Relaxed structures from a DFT study of an ordered monolayer of the carboxylic acid C13H10O2 (R-COOH → RCOO* + H*, R = biphenyl-4-yl, H* on a surface anion) on bare Cu2O(111)

They can include metastable forms, forms that only their symmetry keeps from distorting, and reference structures, such as a clean host or a free molecule. Many lattices were held, and may come from another functional. Learned potentials proposed many of the starting structures, and made any amorphous part.

A slab (39 C, 32 Cu, 30 H and 22 O atoms), relaxed in rev-vdW-DF2 with the first 24 atoms held:
123
Lattice="0 10.3618 0 -5.9824 0 0 0 0 36" pbc="T T F"
O -2.482 1.739 1
O -5.474 6.92 1
Cu -1.04 2.603 1.627
Cu -4.031 7.784 1.627
Cu -2.604 0.077 1.687
Cu -3.858 2.662 1.716
Cu -5.595 5.258 1.687
Cu -0.867 7.843 1.716
O -5.477 3.472 2.111
O -2.486 8.653 2.111
Cu -2.011 4.684 2.224
Cu -5.002 9.865 2.224
O -0.15 0.395 3.472
O -3.141 5.576 3.472
Cu -5.933 3.676 3.914
Cu -2.941 8.857 3.914
Cu -4.649 1.229 4.211
Cu -1.657 1.218 4.158
Cu -4.649 6.399 4.158
Cu -1.658 6.41 4.211
Cu -3.211 3.872 4.253
Cu -0.219 9.053 4.253
O -3.14 2.11 4.836
O -0.149 7.291 4.836
O -0.268 3.872 5.749
O -3.234 8.989 5.76
Cu -4.696 9.896 6.484
Cu -1.755 9.879 6.497
Cu -3.235 7.297 6.563
Cu -3.209 2.141 6.687
Cu -0.227 2.235 6.665
Cu -1.712 4.638 6.661
Cu -4.821 4.671 6.661
Cu -0.247 7.248 6.684
O -0.233 0.418 7.11
O -3.253 5.536 7.211
O -3.268 2.229 8.508
O -0.337 7.205 8.514
Cu -0.291 5.232 8.783
Cu -3.314 0.424 8.866
Cu -0.27 0.642 8.939
Cu -1.484 2.986 8.876
Cu -4.8 8.179 8.908
Cu -1.865 8.19 8.911
Cu -4.958 3.118 8.969
Cu -3.437 5.388 9.029
O -3.35 9.089 9.567
O -0.358 0.706 10.768
O -0.604 5.325 10.783
O -3.529 5.35 10.86
O -1.519 2.656 10.953
O -4.674 3.388 11.014
H -3.208 9.091 11.008
H -1.115 4.556 11.126
H -0.997 6.193 11.091
C -0.953 1.626 11.445
O -1.31 7.777 11.44
C -4.115 4.403 11.517
O -3.03 9.097 12.061
C -1.97 8.36 12.327
H -4.978 0.425 12.827
C -0.916 1.414 12.914
C -4.052 4.563 13
H -2.134 5.557 12.954
H -2.841 2.303 13.319
H -5.976 3.674 13.407
H -5.666 7.364 13.388
C -5.773 0.796 13.479
C -2.922 5.15 13.587
C -1.944 1.857 13.753
C -5.069 4.094 13.84
C -1.611 8.266 13.765
C -0.385 7.71 14.154
H -3.46 9.125 14.449
C -2.499 8.706 14.753
C -5.654 0.696 14.858
C -2.77 5.177 14.967
C -1.827 1.725 15.135
C -4.925 4.147 15.225
H -4.749 0.241 15.261
H -1.854 5.615 15.366
C -0.056 7.61 15.504
C -0.673 1.17 15.726
H -2.648 2.09 15.755
H -5.74 3.758 15.837
C -3.751 4.645 15.826
H -5.076 7.164 15.762
C -2.167 8.602 16.098
C -0.936 8.058 16.514
H -2.882 8.972 16.836
H -4.428 0.4 17.135
C -0.503 1.099 17.2
H -1.487 5.325 17.222
C -3.53 4.581 17.295
H -4.535 7.254 17.648
H -2.5 1.808 17.703
C -5.268 0.679 17.774
H -5.498 3.796 17.802
C -2.296 4.964 17.859
C -0.589 7.959 17.955
C -1.537 1.463 18.084
C -4.523 4.112 18.177
C -5.301 7.522 18.379
H -2.525 8.624 18.688
C -1.523 8.286 18.957
C -5.094 0.613 19.153
C -2.068 4.897 19.231
C -1.361 1.404 19.467
H -4.137 0.275 19.558
C -4.294 4.037 19.551
H -1.1 5.215 19.628
C -4.984 7.414 19.732
C -0.15 0.976 20.01
H -3.993 7.058 20.019
H -2.184 1.702 20.12
C -3.067 4.432 20.088
H -5.088 3.666 20.202
C -1.207 8.182 20.309
C -5.927 7.742 20.708
H -0.018 0.919 21.094
H -1.96 8.448 21.056
H -2.891 4.378 21.166
H -5.679 7.655 21.768

A slab (39 C, 32 Cu, 30 H and 22 O atoms), relaxed in rev-vdW-DF2 with the first 24 atoms held:
123
Lattice="0 10.3618 0 -5.9824 0 0 0 0 36" pbc="T T F"
O -2.482 1.739 1
O -5.474 6.92 1
Cu -1.04 2.603 1.627
Cu -4.031 7.784 1.627
Cu -2.604 0.077 1.687
Cu -3.858 2.662 1.716
Cu -5.595 5.258 1.687
Cu -0.867 7.843 1.716
O -5.477 3.472 2.111
O -2.486 8.653 2.111
Cu -2.011 4.684 2.224
Cu -5.002 9.865 2.224
O -0.15 0.395 3.472
O -3.141 5.576 3.472
Cu -5.933 3.676 3.914
Cu -2.941 8.857 3.914
Cu -4.649 1.229 4.211
Cu -1.657 1.218 4.158
Cu -4.649 6.399 4.158
Cu -1.658 6.41 4.211
Cu -3.211 3.872 4.253
Cu -0.219 9.053 4.253
O -3.14 2.11 4.836
O -0.149 7.291 4.836
O -0.238 3.83 5.787
O -3.217 9.01 5.79
Cu -4.727 4.693 6.547
Cu -0.214 2.12 6.58
Cu -1.716 4.7 6.569
Cu -3.225 7.305 6.576
Cu -4.697 9.876 6.553
Cu -1.734 9.872 6.566
Cu -3.151 2.097 6.663
Cu -0.224 7.317 6.664
O -0.22 0.371 7.277
O -3.229 5.57 7.286
O -3.156 2.104 8.487
O -0.298 7.356 8.499
Cu -4.72 2.983 8.884
Cu -0.254 5.548 8.852
Cu -1.818 8.227 9.041
Cu -0.159 0.289 9.144
Cu -3.215 0.358 9.081
Cu -1.668 3.025 9.117
Cu -4.742 8.188 9.059
Cu -3.343 5.477 9.156
O -0.131 3.901 9.707
O -3.285 9.018 9.866
H -5.736 4.171 10.7
H -3.243 9.062 10.899
O -0.063 0.331 11.038
O -1.936 1.607 11.047
O -3.261 5.528 11.017
C -0.91 1.168 11.615
O -5.162 4.564 11.855
C -4.027 5.129 11.97
H -5.477 9.34 12.039
O -3.066 9.182 12.374
H -1.588 6.112 12.83
H -4.468 1.096 12.885
O -5.255 8.833 12.887
C -0.58 1.591 13.001
C -3.964 8.976 13.212
H -2.557 2.359 13.369
C -3.544 5.36 13.365
C -5.278 1.435 13.535
C -2.271 5.872 13.65
C -1.574 2.166 13.805
H -5.376 4.609 14.205
H -1.613 9.535 14.327
C -4.394 5.029 14.429
C -3.67 8.975 14.655
C -5.028 1.729 14.87
C -1.877 6.068 14.972
C -1.317 2.471 15.136
C -2.387 9.356 15.077
H -4.017 1.569 15.249
H -0.879 6.471 15.152
H -5.663 8.462 15.298
C -4.66 8.75 15.619
C -0.058 2.215 15.72
H -2.122 2.914 15.726
C -3.994 5.225 15.744
C -2.729 5.764 16.055
C -2.121 9.552 16.427
H -4.686 4.938 16.536
H -1.122 9.888 16.707
H -0.309 6.659 17.028
C -4.38 8.926 16.968
H -3.75 1.682 17.158
C -5.784 2.455 17.163
C -3.109 9.351 17.411
C -2.333 6.004 17.466
H -1.772 3.263 17.606
H -5.181 8.748 17.686
C -4.545 2.132 17.755
C -1.052 6.479 17.807
C -0.792 2.999 18.004
H -4.23 5.376 18.329
C -3.23 5.765 18.526
H -0.818 0.018 18.563
C -2.831 9.595 18.848
C -4.304 2.355 19.11
C -0.697 6.718 19.134
C -1.596 10.115 19.282
C -0.553 3.223 19.359
H -5.67 7.065 19.364
H -3.333 2.085 19.534
H -4.784 8.958 19.556
C -3.801 9.336 19.835
C -5.297 2.909 19.921
C -2.877 6.013 19.852
H -1.346 3.652 19.975
C -1.607 6.498 20.167
H -3.607 5.822 20.644
C -1.338 10.342 20.634
H -0.373 0.397 20.927
H -5.108 3.086 20.983
H -1.33 6.704 21.204
C -3.546 9.559 21.186
C -2.309 10.059 21.597
H -4.324 9.34 21.922
H -2.107 10.237 22.655

A slab (39 C, 32 Cu, 30 H and 22 O atoms), relaxed in rev-vdW-DF2 with the first 24 atoms held:
123
Lattice="0 10.3618 0 -5.9824 0 0 0 0 36" pbc="T T F"
O -2.482 1.739 1
O -5.474 6.92 1
Cu -1.04 2.603 1.627
Cu -4.031 7.784 1.627
Cu -2.604 0.077 1.687
Cu -3.858 2.662 1.716
Cu -5.595 5.258 1.687
Cu -0.867 7.843 1.716
O -5.477 3.472 2.111
O -2.486 8.653 2.111
Cu -2.011 4.684 2.224
Cu -5.002 9.865 2.224
O -0.15 0.395 3.472
O -3.141 5.576 3.472
Cu -5.933 3.676 3.914
Cu -2.941 8.857 3.914
Cu -4.649 1.229 4.211
Cu -1.657 1.218 4.158
Cu -4.649 6.399 4.158
Cu -1.658 6.41 4.211
Cu -3.211 3.872 4.253
Cu -0.219 9.053 4.253
O -3.14 2.11 4.836
O -0.149 7.291 4.836
O -0.24 3.829 5.787
O -3.213 9.002 5.792
Cu -0.216 2.117 6.576
Cu -4.729 4.689 6.551
Cu -1.72 4.697 6.571
Cu -3.224 7.297 6.581
Cu -4.692 9.873 6.553
Cu -1.73 9.865 6.567
Cu -3.153 2.092 6.664
Cu -0.218 7.306 6.664
O -0.216 0.367 7.274
O -3.232 5.563 7.298
O -3.162 2.093 8.49
O -0.286 7.339 8.499
Cu -4.727 2.972 8.89
Cu -0.25 5.531 8.858
Cu -1.803 8.214 9.04
Cu -3.203 0.347 9.085
Cu -0.15 0.278 9.142
Cu -1.677 3.011 9.126
Cu -4.728 8.173 9.057
Cu -3.355 5.459 9.17
O -0.14 3.885 9.716
O -3.272 9.004 9.866
H -5.747 4.151 10.711
H -3.231 9.042 10.897
O -0.043 0.316 11.036
O -3.275 5.5 11.033
O -1.93 1.573 11.058
C -0.897 1.142 11.62
O -5.175 4.535 11.869
C -4.039 5.097 11.985
H -5.46 9.304 12.044
O -3.055 9.15 12.381
H -1.598 6.075 12.847
H -4.451 1.074 12.887
O -5.244 8.803 12.895
C -0.566 1.56 13.008
C -3.952 8.941 13.219
H -2.544 2.319 13.384
C -3.551 5.315 13.381
C -5.262 1.405 13.54
C -2.277 5.826 13.667
C -1.561 2.125 13.818
H -5.379 4.554 14.222
H -1.601 9.493 14.339
C -4.397 4.974 14.446
C -3.657 8.929 14.662
C -5.013 1.689 14.877
C -1.879 6.012 14.99
C -2.375 9.306 15.088
C -1.304 2.419 15.152
H -0.882 6.417 15.17
H -4.002 1.53 15.254
H -5.649 8.405 15.303
C -4.647 8.692 15.626
C -0.045 2.161 15.733
H -2.111 2.852 15.746
C -3.992 5.16 15.761
C -2.727 5.697 16.073
C -2.107 9.486 16.439
H -4.681 4.864 16.553
H -1.108 9.82 16.722
C -4.364 8.852 16.977
H -0.303 6.581 17.052
H -3.736 1.616 17.165
C -5.772 2.386 17.179
C -3.094 9.274 17.423
C -2.327 5.924 17.486
H -1.76 3.186 17.633
H -5.164 8.663 17.694
C -4.532 2.057 17.768
C -1.046 6.396 17.83
C -0.78 2.918 18.028
H -4.224 5.29 18.345
C -3.224 5.676 18.545
H -0.798 10.285 18.582
C -2.814 9.506 18.862
C -4.291 2.263 19.126
C -0.69 6.623 19.158
C -1.578 10.02 19.299
C -0.541 3.124 19.385
H -5.663 6.97 19.392
H -3.32 1.988 19.545
H -4.769 8.87 19.565
C -3.785 9.244 19.847
C -5.285 2.804 19.943
C -2.869 5.911 19.872
H -1.334 3.545 20.007
C -1.6 6.393 20.191
H -3.599 5.713 20.663
C -1.321 10.24 20.652
H -0.355 0.291 20.948
H -5.097 2.967 21.008
H -1.321 6.589 21.229
C -3.532 9.463 21.198
C -2.294 9.958 21.613
H -4.312 9.244 21.933
H -2.093 10.133 22.672

A slab (32 Cu and 16 O atoms), relaxed in rev-vdW-DF2 with the first 24 atoms held:
48
Lattice="0 10.3618 0 -5.9824 0 0 0 0 36" pbc="T T F"
O -2.482 1.739 1
O -5.474 6.92 1
Cu -1.04 2.603 1.627
Cu -4.031 7.784 1.627
Cu -2.604 0.077 1.687
Cu -3.858 2.662 1.716
Cu -5.595 5.258 1.687
Cu -0.867 7.843 1.716
O -5.477 3.472 2.111
O -2.486 8.653 2.111
Cu -2.011 4.684 2.224
Cu -5.002 9.865 2.224
O -0.15 0.395 3.472
O -3.141 5.576 3.472
Cu -5.933 3.676 3.914
Cu -2.941 8.857 3.914
Cu -4.649 1.229 4.211
Cu -1.657 1.218 4.158
Cu -4.649 6.399 4.158
Cu -1.658 6.41 4.211
Cu -3.211 3.872 4.253
Cu -0.219 9.053 4.253
O -3.14 2.11 4.836
O -0.149 7.291 4.836
O -0.208 3.788 5.77
O -3.266 8.972 5.76
Cu -4.666 4.697 6.382
Cu -4.775 9.891 6.381
Cu -0.236 2.071 6.507
Cu -1.698 4.658 6.465
Cu -3.211 7.258 6.503
Cu -1.76 9.822 6.462
Cu -3.261 1.869 6.687
Cu -0.124 7.058 6.691
O -0.296 0.344 7.194
O -3.168 5.531 7.191
O -3.361 1.522 8.535
O -0.084 6.705 8.54
Cu -3.583 4.397 8.672
Cu -5.842 9.569 8.668
Cu -1.87 2.522 9.033
Cu -0.148 4.909 9.046
Cu -1.576 7.702 9.034
Cu -3.296 10.089 9.044
Cu -4.888 2.415 9.104
Cu -4.537 7.594 9.11
O -0.375 3.252 9.769
O -3.069 8.434 9.772

A slab (13 C, 16 Cu, 10 H and 10 O atoms), relaxed in rev-vdW-DF2 with the first 12 atoms held:
49
Lattice="2.9912 -5.1809 0 2.9912 5.1809 0 0 0 36" pbc="T T F"
O 3.5 1.739 1
Cu 1.951 -2.578 1.627
Cu 3.378 0.077 1.687
Cu 2.124 2.662 1.716
O 3.496 -1.709 2.111
Cu 0.98 -0.497 2.224
O 2.842 -4.786 3.472
Cu 3.041 -1.505 3.914
Cu 1.334 1.229 4.211
Cu 4.325 1.218 4.158
Cu 2.772 3.872 4.253
O 2.842 2.11 4.836
O 2.756 -1.354 5.779
Cu 1.278 -0.485 6.539
Cu 4.258 -0.5 6.526
Cu 2.773 -3.065 6.557
Cu 2.825 2.084 6.673
O 5.756 0.375 7.26
O 2.788 2.086 8.514
Cu 4.175 -2.215 8.816
Cu 2.762 0.299 8.962
Cu 1.337 -2.226 9.057
Cu 5.566 0.233 9.118
O 2.804 -1.364 9.756
H 3.459 -1.309 10.9
O 5.644 0.078 10.985
O 4.092 -1.375 11.828
C 5.217 -0.73 11.866
H 1.582 0.451 12.502
C 3.085 4.167 13.041
C 1.31 -0.335 13.211
H 1.779 2.628 13.816
C 2.735 3.142 13.935
C 2.173 -0.697 14.24
H 3.138 -0.192 14.333
C 3.611 2.773 14.948
C 1.859 -1.759 15.105
H 3.324 1.982 15.645
H 5.457 0.86 15.763
C 2.811 -2.215 16.141
C 2.995 -3.589 16.379
H 3.423 -0.228 16.738
C 3.557 -1.299 16.903
C 0.893 1.151 17.36
H 1.033 0.079 17.516
C 4.437 -1.741 17.891
C 1.613 2.073 18.124
H 4.993 -1.01 18.484
H 2.306 1.727 18.895

A slab (13 C, 16 Cu, 10 H and 10 O atoms), relaxed in rev-vdW-DF2 with the first 12 atoms held:
49
Lattice="2.9912 -5.1809 0 2.9912 5.1809 0 0 0 36" pbc="T T F"
O 3.5 1.739 1
Cu 1.951 -2.578 1.627
Cu 3.378 0.077 1.687
Cu 2.124 2.662 1.716
O 3.496 -1.709 2.111
Cu 0.98 -0.497 2.224
O 2.842 -4.786 3.472
Cu 3.041 -1.505 3.914
Cu 1.334 1.229 4.211
Cu 4.325 1.218 4.158
Cu 2.772 3.872 4.253
O 2.842 2.11 4.836
O 2.775 -1.34 5.789
Cu 2.785 -3.042 6.573
Cu 1.304 -0.47 6.555
Cu 4.254 -0.477 6.558
Cu 2.799 2.135 6.666
O 2.778 -4.792 7.245
O 2.773 2.22 8.496
Cu 1.275 -2.024 9.02
Cu 2.802 -4.765 9.105
Cu 4.254 -2.084 9.056
Cu 2.859 0.489 9.151
O 2.768 -1.271 9.857
H 2.788 -1.213 10.84
O 2.903 -4.393 10.923
O 3.655 0.982 11.306
C 4.855 1.289 11.532
H 3.157 3.154 12.397
C 2.162 -2.825 12.537
H 1.25 1.833 12.82
C 1.139 -1.929 12.883
C 3.435 -2.669 13.114
C 1.375 -0.919 13.805
H 0.584 -0.201 14.03
C 3.652 -1.677 14.071
C 2.623 -0.788 14.438
H 4.625 -1.614 14.566
H 4.843 0.74 14.871
C 2.822 0.255 15.467
C 4.037 0.951 15.577
H 0.837 0.038 16.308
C 1.782 0.586 16.355
C 4.206 1.953 16.532
H 2.16 -2.682 16.578
C 1.952 1.584 17.314
C 3.163 2.276 17.404
H 1.135 1.818 18.002
H 3.294 3.063 18.149

A slab (13 C, 16 Cu, 10 H and 10 O atoms), relaxed in rev-vdW-DF2 with the first 12 atoms held:
49
Lattice="2.9912 -5.1809 0 2.9912 5.1809 0 0 0 36" pbc="T T F"
O 3.5 1.739 1
Cu 1.951 -2.578 1.627
Cu 3.378 0.077 1.687
Cu 2.124 2.662 1.716
O 3.496 -1.709 2.111
Cu 0.98 -0.497 2.224
O 2.842 -4.786 3.472
Cu 3.041 -1.505 3.914
Cu 1.334 1.229 4.211
Cu 4.325 1.218 4.158
Cu 2.772 3.872 4.253
O 2.842 2.11 4.836
O 2.764 -1.357 5.782
Cu 1.286 -0.49 6.548
Cu 4.266 -0.501 6.534
Cu 2.781 -3.067 6.566
Cu 2.835 2.081 6.672
O 5.765 0.372 7.273
O 2.806 2.078 8.511
Cu 4.196 -2.223 8.821
Cu 2.785 0.293 8.961
Cu 1.348 -2.234 9.065
Cu 5.583 0.205 9.133
O 2.821 -1.372 9.754
H 3.422 -1.305 10.873
O 5.671 0.025 10.993
O 4.05 -1.346 11.841
C 5.198 -0.753 11.882
H 1.581 0.382 12.563
C 3.046 4.124 13.068
C 1.28 -0.402 13.261
H 1.696 2.609 13.813
C 2.66 3.101 13.951
C 2.119 -0.786 14.302
H 3.091 -0.301 14.414
C 3.514 2.707 14.975
C 1.771 -1.85 15.154
H 3.2 1.915 15.66
H 5.326 0.754 15.771
C 2.703 -2.334 16.195
C 2.87 -3.714 16.406
H 3.331 -0.365 16.838
C 3.452 -1.442 16.982
C 0.757 0.995 17.381
H 0.885 -0.082 17.515
C 4.323 -1.914 17.964
C 1.483 1.893 18.168
H 4.883 -1.203 18.576
H 2.17 1.523 18.934
